Relaxed crystal structures

Li4UO5 (I4/m), relaxed in PBEsol:
{"group": "I4/m", "cell": {"a": 6.682, "c": 4.412}, "sites": [["U", "2a", 0, 0, 0], ["O", "2b", 0, 0, 0.5], ["O", "8h", 0.2884, 0.0884, 0], ["Li", "8h", 0.1857, 0.4163, 0]]}

LiScU2O8 (C2/m), relaxed in r2SCAN:
{"group": "I2/m", "cell": {"a": 6.662, "b": 6.601, "c": 6.964, "beta": 89.27}, "sites": [["Li", "2a", 0, 0, 0], ["Sc", "2c", 0, 0, 0.5], ["U", "4i", 0.5297, 0, 0.2441], ["O", "4i", 0.3113, 0, 0.0222], ["O", "4i", 0.3092, 0, 0.4781], ["O", "8j", 0.5302, 0.2956, 0.2368]]}
